Relaxed structures from a DFT study of Mo((CH3)3CN)(N(CH3)2)2 adsorbed on Mo(110) precovered with 9.1 O per nm²

They can include metastable forms and reference structures, such as a clean host or a free molecule. Learned potentials proposed many of the starting structures, and made any amorphous part.

A slab (C8H21Mo101N3O16), relaxed in rev-vdW-DF2 with the first 50 atoms held:
149
Lattice="13.6343 0 0 -4.5448 12.8545 0 0 0 25" pbc="T T F"
Mo 0 0 6
Mo 2.727 0 6
Mo 5.454 0 6
Mo 8.181 0 6
Mo 10.907 0 6
Mo -0.909 2.571 6
Mo 1.818 2.571 6
Mo 4.545 2.571 6
Mo 7.272 2.571 6
Mo 9.998 2.571 6
Mo -1.818 5.142 6
Mo 0.909 5.142 6
Mo 3.636 5.142 6
Mo 6.363 5.142 6
Mo 9.089 5.142 6
Mo -2.727 7.713 6
Mo 0 7.713 6
Mo 2.727 7.713 6
Mo 5.454 7.713 6
Mo 8.181 7.713 6
Mo -3.636 10.284 6
Mo -0.909 10.284 6
Mo 1.818 10.284 6
Mo 4.545 10.284 6
Mo 7.272 10.284 6
Mo 0.909 1.286 8.226
Mo 3.636 1.286 8.226
Mo 6.363 1.286 8.226
Mo 9.089 1.286 8.226
Mo 11.816 1.286 8.226
Mo 0 3.856 8.226
Mo 2.727 3.856 8.226
Mo 5.454 3.856 8.226
Mo 8.181 3.856 8.226
Mo 10.907 3.856 8.226
Mo -0.909 6.427 8.226
Mo 1.818 6.427 8.226
Mo 4.545 6.427 8.226
Mo 7.272 6.427 8.226
Mo 9.999 6.427 8.226
Mo -1.818 8.998 8.226
Mo 0.909 8.998 8.226
Mo 3.636 8.998 8.226
Mo 6.363 8.998 8.226
Mo 9.089 8.998 8.226
Mo -2.727 11.569 8.226
Mo 0 11.569 8.226
Mo 2.727 11.569 8.226
Mo 5.454 11.569 8.226
Mo 8.181 11.569 8.226
Mo -2.729 7.723 10.442
Mo 0.022 7.69 10.395
Mo 5.447 7.707 10.448
Mo 1.787 10.307 10.426
Mo 4.53 10.277 10.448
Mo -1.778 12.823 10.45
Mo 0.956 12.819 10.443
Mo 3.665 12.845 10.415
Mo -0.864 2.538 10.492
Mo 4.565 2.55 10.466
Mo 1.854 2.563 10.462
Mo 7.286 2.565 10.456
Mo 10.04 2.553 10.482
Mo -1.803 5.132 10.469
Mo 0.927 5.137 10.465
Mo 3.642 5.142 10.467
Mo 6.348 5.147 10.465
Mo 9.09 5.141 10.466
Mo 2.72 7.721 10.46
Mo 8.162 7.72 10.467
Mo -3.625 10.275 10.488
Mo -0.866 10.256 10.47
Mo 7.281 10.256 10.461
Mo -4.491 12.829 10.453
Mo 6.4 12.816 10.48
Mo 3.572 9.04 12.541
Mo 3.812 1.249 12.614
Mo 6.566 1.27 12.619
Mo 9.219 1.308 12.61
Mo -0.974 6.348 12.62
Mo 9.964 6.357 12.64
Mo -1.731 8.908 12.552
Mo 5.498 11.616 12.647
Mo 1.102 1.222 12.699
Mo 12.007 1.234 12.749
Mo 0.079 3.746 12.711
Mo 2.816 3.813 12.7
Mo 8.248 3.837 12.716
Mo 10.997 3.772 12.726
Mo 5.538 3.871 12.711
Mo 1.733 6.364 12.652
Mo 4.478 6.427 12.721
Mo 7.243 6.37 12.708
Mo 0.883 8.929 12.742
Mo 6.311 8.996 12.698
Mo -2.642 11.501 12.654
Mo 8.223 11.479 12.659
Mo 9.108 8.797 12.818
Mo 2.807 11.606 12.771
Mo 0.077 11.601 12.859
O 4.15 2.818 13.837
O -3.07 9.795 13.787
O 6.817 10.661 13.849
O -4.064 12.477 13.824
O 10.493 0.358 13.854
O 1.426 2.806 13.898
O 6.836 2.837 13.872
O 12.306 2.827 13.936
O 9.552 2.871 13.889
O 0.34 5.479 13.861
O 3.051 5.499 13.889
O 5.809 5.501 13.921
O 8.593 5.487 13.897
O 11.273 5.464 13.859
O 7.65 8.053 13.907
O 4.793 8.168 13.857
Mo 1.418 10.556 14.862
N -0.136 11.616 14.887
N 0.919 8.538 14.978
N 3.188 11.66 15.011
H -1.204 8.699 15.146
H 6.849 0.734 15.291
H 2.992 8.107 15.321
H 4.308 9.85 15.291
H 8.631 0.685 15.454
H 3.021 1.097 15.478
H -0.529 7.065 15.478
C -0.365 8.149 15.598
H -2.804 11.809 15.62
C 7.695 0.136 15.656
H 1.889 6.764 15.657
C 2.002 7.86 15.728
C 4.207 10.854 15.723
H 5.195 11.342 15.653
H 4.716 1.209 16.01
C 3.748 0.732 16.218
C -0.707 12.06 16.184
H -2.082 10.36 16.362
C -2.103 11.457 16.387
H -0.356 8.371 16.683
H 7.604 0.029 16.753
H 1.959 8.14 16.799
H 3.946 10.771 16.796
H 3.402 1.061 17.209
H 0.365 10.459 17.257
C 0.23 11.559 17.301
H 1.211 12.057 17.268
H -2.489 11.776 17.368
H -0.204 11.768 18.291

A slab (C8H21Mo101N3O16), relaxed in rev-vdW-DF2 with the first 50 atoms held:
149
Lattice="13.6343 0 0 -4.5448 12.8545 0 0 0 25" pbc="T T F"
Mo 0 0 6
Mo 2.727 0 6
Mo 5.454 0 6
Mo 8.181 0 6
Mo 10.907 0 6
Mo -0.909 2.571 6
Mo 1.818 2.571 6
Mo 4.545 2.571 6
Mo 7.272 2.571 6
Mo 9.998 2.571 6
Mo -1.818 5.142 6
Mo 0.909 5.142 6
Mo 3.636 5.142 6
Mo 6.363 5.142 6
Mo 9.089 5.142 6
Mo -2.727 7.713 6
Mo 0 7.713 6
Mo 2.727 7.713 6
Mo 5.454 7.713 6
Mo 8.181 7.713 6
Mo -3.636 10.284 6
Mo -0.909 10.284 6
Mo 1.818 10.284 6
Mo 4.545 10.284 6
Mo 7.272 10.284 6
Mo 0.909 1.286 8.226
Mo 3.636 1.286 8.226
Mo 6.363 1.286 8.226
Mo 9.089 1.286 8.226
Mo 11.816 1.286 8.226
Mo 0 3.856 8.226
Mo 2.727 3.856 8.226
Mo 5.454 3.856 8.226
Mo 8.181 3.856 8.226
Mo 10.907 3.856 8.226
Mo -0.909 6.427 8.226
Mo 1.818 6.427 8.226
Mo 4.545 6.427 8.226
Mo 7.272 6.427 8.226
Mo 9.999 6.427 8.226
Mo -1.818 8.998 8.226
Mo 0.909 8.998 8.226
Mo 3.636 8.998 8.226
Mo 6.363 8.998 8.226
Mo 9.089 8.998 8.226
Mo -2.727 11.569 8.226
Mo 0 11.569 8.226
Mo 2.727 11.569 8.226
Mo 5.454 11.569 8.226
Mo 8.181 11.569 8.226
Mo -2.729 7.723 10.442
Mo 0.022 7.69 10.395
Mo 5.447 7.707 10.448
Mo 1.787 10.307 10.426
Mo 4.53 10.277 10.448
Mo -1.779 12.823 10.45
Mo 0.956 12.819 10.443
Mo 3.665 12.845 10.416
Mo -0.864 2.538 10.492
Mo 4.565 2.55 10.466
Mo 1.854 2.563 10.462
Mo 7.286 2.565 10.456
Mo 10.04 2.553 10.482
Mo -1.803 5.132 10.469
Mo 0.927 5.137 10.465
Mo 3.642 5.142 10.467
Mo 6.348 5.147 10.465
Mo 9.09 5.141 10.466
Mo 2.72 7.721 10.46
Mo 8.162 7.72 10.467
Mo -3.625 10.275 10.487
Mo -0.866 10.256 10.47
Mo 7.281 10.256 10.461
Mo -4.491 12.829 10.453
Mo 6.4 12.816 10.48
Mo 3.572 9.04 12.541
Mo 3.812 1.249 12.614
Mo 6.565 1.271 12.619
Mo 9.219 1.308 12.61
Mo -0.974 6.347 12.62
Mo 9.965 6.357 12.64
Mo -1.731 8.907 12.551
Mo 5.498 11.616 12.647
Mo 1.101 1.221 12.699
Mo 12.006 1.234 12.749
Mo 0.079 3.746 12.711
Mo 2.816 3.813 12.7
Mo 8.248 3.837 12.716
Mo 10.996 3.772 12.726
Mo 5.538 3.871 12.711
Mo 1.733 6.364 12.652
Mo 4.478 6.427 12.721
Mo 7.243 6.37 12.708
Mo 0.883 8.929 12.743
Mo 6.311 8.996 12.698
Mo -2.642 11.501 12.654
Mo 8.223 11.48 12.659
Mo 9.108 8.796 12.818
Mo 2.807 11.606 12.771
Mo 0.076 11.601 12.857
O 4.15 2.818 13.837
O -3.069 9.794 13.786
O 6.818 10.661 13.848
O -4.062 12.475 13.824
O 10.492 0.358 13.854
O 1.425 2.806 13.898
O 6.836 2.838 13.872
O 12.305 2.827 13.936
O 9.552 2.871 13.889
O 0.34 5.479 13.861
O 3.051 5.499 13.888
O 5.809 5.501 13.921
O 8.593 5.487 13.897
O 11.273 5.464 13.859
O 7.65 8.053 13.907
O 4.793 8.168 13.857
Mo 1.416 10.556 14.863
N -0.139 11.614 14.885
N 0.921 8.537 14.979
N 3.185 11.662 15.011
H -1.202 8.691 15.15
H 6.84 0.734 15.293
H 2.996 8.115 15.319
H 4.311 9.856 15.291
H 8.623 0.691 15.45
H 2.995 1.084 15.467
H -0.521 7.06 15.484
C -0.361 8.145 15.602
H -2.808 11.785 15.622
C 7.69 0.139 15.655
H 1.9 6.768 15.657
C 2.007 7.864 15.728
C 4.207 10.86 15.723
H 5.193 11.351 15.653
H 4.689 1.216 15.999
C 3.727 0.729 16.208
C -0.713 12.058 16.181
H -2.071 10.346 16.369
C -2.103 11.443 16.389
H -0.351 8.37 16.686
H 7.603 0.032 16.753
H 1.964 8.143 16.799
H 3.946 10.776 16.796
H 3.377 1.06 17.198
H 0.386 10.474 17.251
C 0.231 11.571 17.298
H 1.203 12.087 17.267
H -2.49 11.762 17.369
H -0.208 11.769 18.288

A slab (C8H21Mo101N3O16), relaxed in rev-vdW-DF2 with the first 50 atoms held:
149
Lattice="13.6343 0 0 -4.5448 12.8545 0 0 0 25" pbc="T T F"
Mo 0 0 6
Mo 2.727 0 6
Mo 5.454 0 6
Mo 8.181 0 6
Mo 10.907 0 6
Mo -0.909 2.571 6
Mo 1.818 2.571 6
Mo 4.545 2.571 6
Mo 7.272 2.571 6
Mo 9.998 2.571 6
Mo -1.818 5.142 6
Mo 0.909 5.142 6
Mo 3.636 5.142 6
Mo 6.363 5.142 6
Mo 9.089 5.142 6
Mo -2.727 7.713 6
Mo 0 7.713 6
Mo 2.727 7.713 6
Mo 5.454 7.713 6
Mo 8.181 7.713 6
Mo -3.636 10.284 6
Mo -0.909 10.284 6
Mo 1.818 10.284 6
Mo 4.545 10.284 6
Mo 7.272 10.284 6
Mo 0.909 1.286 8.226
Mo 3.636 1.286 8.226
Mo 6.363 1.286 8.226
Mo 9.089 1.286 8.226
Mo 11.816 1.286 8.226
Mo 0 3.856 8.226
Mo 2.727 3.856 8.226
Mo 5.454 3.856 8.226
Mo 8.181 3.856 8.226
Mo 10.907 3.856 8.226
Mo -0.909 6.427 8.226
Mo 1.818 6.427 8.226
Mo 4.545 6.427 8.226
Mo 7.272 6.427 8.226
Mo 9.999 6.427 8.226
Mo -1.818 8.998 8.226
Mo 0.909 8.998 8.226
Mo 3.636 8.998 8.226
Mo 6.363 8.998 8.226
Mo 9.089 8.998 8.226
Mo -2.727 11.569 8.226
Mo 0 11.569 8.226
Mo 2.727 11.569 8.226
Mo 5.454 11.569 8.226
Mo 8.181 11.569 8.226
Mo 7.271 2.533 10.429
Mo 6.343 5.136 10.431
Mo 2.723 7.734 10.428
Mo 3.665 12.79 10.447
Mo 5.466 0.023 10.461
Mo 13.627 0.004 10.456
Mo 2.714 0.092 10.457
Mo 10.008 2.488 10.46
Mo -0.903 2.574 10.459
Mo 4.545 2.608 10.47
Mo 1.81 2.651 10.463
Mo 9.079 5.064 10.467
Mo 11.806 5.139 10.466
Mo 0.892 5.212 10.466
Mo 3.646 5.178 10.47
Mo 8.173 7.649 10.479
Mo 5.435 7.72 10.469
Mo 10.88 7.72 10.468
Mo -0.021 7.79 10.457
Mo 7.266 10.208 10.494
Mo 1.845 10.3 10.454
Mo 4.535 10.275 10.466
Mo 9.988 10.29 10.455
Mo -0.915 10.37 10.464
Mo 6.382 12.783 10.451
Mo 11.939 0.963 12.638
Mo 6.411 1.236 12.556
Mo 9.125 1.25 12.649
Mo 5.467 3.799 12.647
Mo 4.501 6.363 12.632
Mo 1.695 6.5 12.648
Mo 3.607 1.356 12.734
Mo 0.839 1.665 12.672
Mo 11.009 3.545 12.669
Mo 8.184 3.817 12.663
Mo 2.651 3.95 12.733
Mo -0.1 4.205 12.685
Mo 10.065 6.095 12.669
Mo 7.253 6.369 12.676
Mo -1.06 6.788 12.672
Mo 9.111 8.695 12.704
Mo 3.585 8.915 12.698
Mo 0.845 9.049 12.657
Mo 6.37 8.983 12.724
Mo -1.963 9.352 12.658
Mo 8.326 11.238 12.663
Mo -0.022 11.603 12.67
Mo -2.821 11.974 12.671
Mo 5.494 11.524 12.769
Mo 2.75 11.582 12.753
O 0.034 0.019 13.686
O 12.686 2.603 13.706
O 11.752 5.176 13.71
O 10.866 7.731 13.699
O 9.976 10.305 13.694
O 5.187 2.144 13.839
O 10.423 0.339 13.888
O 9.476 2.839 13.87
O 4.185 4.779 13.863
O 1.366 4.959 13.931
O 8.541 5.402 13.888
O 0.433 7.469 13.889
O 7.627 7.919 13.915
O -0.45 10.007 13.881
O -1.3 12.562 13.911
O 2.302 2.331 13.958
N 6.066 10.492 14.635
Mo 4.158 10.296 14.782
N 3.78 8.256 14.924
N 2.76 11.856 15.039
H 5.774 7.489 15.098
H 8.794 0.53 15.293
H 1.744 8.761 15.385
H 1.058 10.589 15.392
H 7.095 1.078 15.46
H 4.463 6.327 15.509
H 8.15 12.274 15.498
C 4.791 7.379 15.567
H 8.627 9.76 15.585
C 7.801 0.251 15.661
H 2.186 7.092 15.73
H 0.811 12.303 15.745
C 2.559 8.131 15.755
C 1.546 11.479 15.799
H 11.124 0.042 16.05
C 6.705 10.706 16.005
H 7.401 8.628 16.201
C 7.317 12.097 16.187
C 7.783 9.652 16.278
H 4.887 7.625 16.641
H 7.855 0.13 16.761
H 2.787 8.388 16.808
H 1.793 11.312 16.866
H 5.061 9.59 17.014
H 4.869 11.396 17.039
C 5.59 10.56 17.069
H 7.72 12.161 17.21
H 8.171 9.808 17.296
H 6.04 10.587 18.074

A slab (C8H21Mo101N3O16), relaxed in rev-vdW-DF2 with the first 50 atoms held:
149
Lattice="13.6343 0 0 -4.5448 12.8545 0 0 0 25" pbc="T T F"
Mo 0 0 6
Mo 2.727 0 6
Mo 5.454 0 6
Mo 8.181 0 6
Mo 10.907 0 6
Mo -0.909 2.571 6
Mo 1.818 2.571 6
Mo 4.545 2.571 6
Mo 7.272 2.571 6
Mo 9.998 2.571 6
Mo -1.818 5.142 6
Mo 0.909 5.142 6
Mo 3.636 5.142 6
Mo 6.363 5.142 6
Mo 9.089 5.142 6
Mo -2.727 7.713 6
Mo 0 7.713 6
Mo 2.727 7.713 6
Mo 5.454 7.713 6
Mo 8.181 7.713 6
Mo -3.636 10.284 6
Mo -0.909 10.284 6
Mo 1.818 10.284 6
Mo 4.545 10.284 6
Mo 7.272 10.284 6
Mo 0.909 1.286 8.226
Mo 3.636 1.286 8.226
Mo 6.363 1.286 8.226
Mo 9.089 1.286 8.226
Mo 11.816 1.286 8.226
Mo 0 3.856 8.226
Mo 2.727 3.856 8.226
Mo 5.454 3.856 8.226
Mo 8.181 3.856 8.226
Mo 10.907 3.856 8.226
Mo -0.909 6.427 8.226
Mo 1.818 6.427 8.226
Mo 4.545 6.427 8.226
Mo 7.272 6.427 8.226
Mo 9.999 6.427 8.226
Mo -1.818 8.998 8.226
Mo 0.909 8.998 8.226
Mo 3.636 8.998 8.226
Mo 6.363 8.998 8.226
Mo 9.089 8.998 8.226
Mo -2.727 11.569 8.226
Mo 0 11.569 8.226
Mo 2.727 11.569 8.226
Mo 5.454 11.569 8.226
Mo 8.181 11.569 8.226
Mo 7.295 2.554 10.433
Mo 9.995 10.249 10.384
Mo -0.906 10.273 10.419
Mo -4.505 12.828 10.439
Mo -1.793 12.835 10.443
Mo 3.648 12.829 10.422
Mo 5.435 0 10.46
Mo -0.844 2.532 10.478
Mo 1.872 2.527 10.479
Mo 10.038 2.539 10.473
Mo 4.579 2.553 10.458
Mo -1.773 5.118 10.486
Mo 0.948 5.121 10.469
Mo 3.662 5.12 10.49
Mo 6.378 5.144 10.455
Mo 9.112 5.126 10.473
Mo -2.71 7.697 10.476
Mo 0.018 7.719 10.481
Mo 2.738 7.71 10.472
Mo 5.447 7.714 10.474
Mo 8.178 7.705 10.467
Mo 1.816 10.287 10.451
Mo 4.554 10.275 10.452
Mo 7.264 10.284 10.456
Mo 6.396 12.834 10.465
Mo 2.71 11.569 12.544
Mo 6.532 1.256 12.589
Mo 9.184 1.336 12.642
Mo 8.312 3.862 12.644
Mo 9.076 8.892 12.627
Mo 8.213 11.434 12.616
Mo -2.743 11.453 12.559
Mo 12.016 1.176 12.701
Mo 3.73 1.263 12.743
Mo 0.192 3.738 12.715
Mo 2.882 3.815 12.66
Mo 5.652 3.826 12.681
Mo 11.086 3.81 12.709
Mo -0.829 6.321 12.714
Mo 10.074 6.335 12.724
Mo 1.884 6.381 12.717
Mo 4.632 6.416 12.731
Mo 7.324 6.378 12.726
Mo -1.876 8.93 12.674
Mo 6.354 8.945 12.71
Mo 0.815 8.982 12.678
Mo 3.585 8.987 12.724
Mo 0.039 11.563 12.713
Mo 5.437 11.591 12.723
Mo 1.082 1.133 12.807
O 10.486 0.381 13.849
O 12.405 2.819 13.875
O 4.232 2.896 13.882
O 9.594 2.919 13.854
O 0.501 5.376 13.893
O 3.204 5.425 13.871
O 5.939 5.416 13.914
O 8.642 5.43 13.903
O 11.389 5.421 13.925
O -0.555 8.037 13.877
O 7.704 8.043 13.888
O 10.383 8.025 13.873
O 2.143 8.081 13.879
O 4.918 8.061 13.917
O 6.83 10.648 13.857
O 3.925 10.729 13.855
H 7.117 0.468 14.511
N -0.234 12.768 14.49
H 6.093 2.008 14.812
Mo -2.12 12.35 14.789
N 0.999 1.069 15.034
C 6.432 1.031 15.21
H 8.985 10.444 15.162
H 8.424 12.588 15.244
H 1.89 11.2 15.349
H 2.433 2.621 15.372
C 5.255 0.157 15.641
C 13.404 0.615 15.73
H 12.655 1.422 15.723
H 0.733 3.061 15.709
C 1.484 2.254 15.777
H 9.843 9.158 16.044
C 9.59 10.232 16.049
H 7.096 1.27 16.055
N -2.83 11.04 16.077
C 1.264 11.664 16.127
H 4.284 1.944 16.42
H 0.468 10.949 16.367
H 0.005 0.357 16.779
C 4.536 0.931 16.761
H 1.619 2.008 16.848
H 8.975 10.444 16.943
H 1.891 11.808 17.021
H 3.609 0.439 17.092
H -1.723 9.652 17.227
C -2.064 10.702 17.276
H -1.186 11.344 17.401
H 5.195 1.013 17.639
H -2.699 10.814 18.173
